Relaxed structures from a DFT study of the reaction GeH3(g) + H* → GeH4(g) (abstraction by a radical) at a surface Si atom on H-covered Si(110)

They can include metastable forms and reference structures, such as a clean host or a free molecule. Learned potentials proposed many of the starting structures, and made any amorphous part.

A slab (GeH27Si60, net moment 1 μB), relaxed in r2SCAN+rVV10 with the first 24 atoms held:
88
Lattice="11.5311 0 0 0 10.8716 0 0 0 25" pbc="T T F"
H 0 0.499 6
H 3.844 0.499 6
H 7.687 0.499 6
H 1.922 3.578 6
H 5.766 3.578 6
H 9.609 3.578 6
H 0 5.934 6
H 3.844 5.934 6
H 7.687 5.934 6
H 1.922 9.014 6
H 5.766 9.014 6
H 9.609 9.014 6
Si 0 1.359 7.217
Si 3.844 1.359 7.217
Si 7.687 1.359 7.217
Si 1.922 2.718 7.217
Si 5.766 2.718 7.217
Si 9.609 2.718 7.217
Si 0 6.795 7.217
Si 3.844 6.795 7.217
Si 7.687 6.795 7.217
Si 1.922 8.154 7.217
Si 5.766 8.154 7.217
Si 9.609 8.154 7.217
Si 0 -0.001 9.129
Si 3.844 0.001 9.133
Si 7.687 0.001 9.133
Si 1.923 4.076 9.13
Si 5.765 4.078 9.125
Si 9.608 4.076 9.13
Si 0 5.432 9.128
Si 3.844 5.435 9.129
Si 7.687 5.435 9.128
Si 1.922 9.514 9.13
Si 5.765 9.514 9.132
Si 9.609 9.514 9.13
Si 0 1.359 11.048
Si 1.923 2.716 11.05
Si 5.765 2.721 11.045
Si 9.609 2.716 11.05
Si 0 6.791 11.045
Si 3.844 6.795 11.047
Si 7.687 6.795 11.046
Si 1.92 8.15 11.045
Si 9.611 8.15 11.045
Si 3.846 1.359 11.055
Si 7.685 1.359 11.055
Si 5.765 8.156 11.054
Si 0 -0.001 12.966
Si 1.922 4.076 12.969
Si 5.765 4.083 12.968
Si 9.609 4.076 12.969
Si 0 5.435 12.967
Si 3.841 5.437 12.967
Si 7.69 5.437 12.964
Si 1.919 9.508 12.964
Si 5.766 9.509 12.982
Si 9.612 9.509 12.963
Si 3.841 10.867 12.973
Si 7.69 10.867 12.974
Si 5.765 2.678 14.824
Si -0.001 1.366 14.877
Si 3.841 1.37 14.887
Si 7.689 1.371 14.888
Si 1.919 2.711 14.882
Si 9.611 2.712 14.882
Si 0 6.802 14.879
Si 3.838 6.798 14.881
Si 7.695 6.8 14.875
Si 1.921 8.145 14.877
Si 5.766 8.134 14.893
Si 9.612 8.147 14.876
H -0.001 0.492 16.09
H 3.854 0.5 16.101
H 7.677 0.501 16.102
H 1.914 3.585 16.094
H 9.616 3.587 16.095
H 3.818 5.912 16.084
H 7.723 5.911 16.076
H 11.53 5.927 16.092
H 1.92 9.021 16.089
H 5.768 9.009 16.105
H 9.611 9.022 16.088
H 5.789 4.338 17.323
H 5.786 6.676 18.172
Ge 6.077 5.226 18.53
H 7.541 5.086 18.919
H 5.196 4.806 19.698
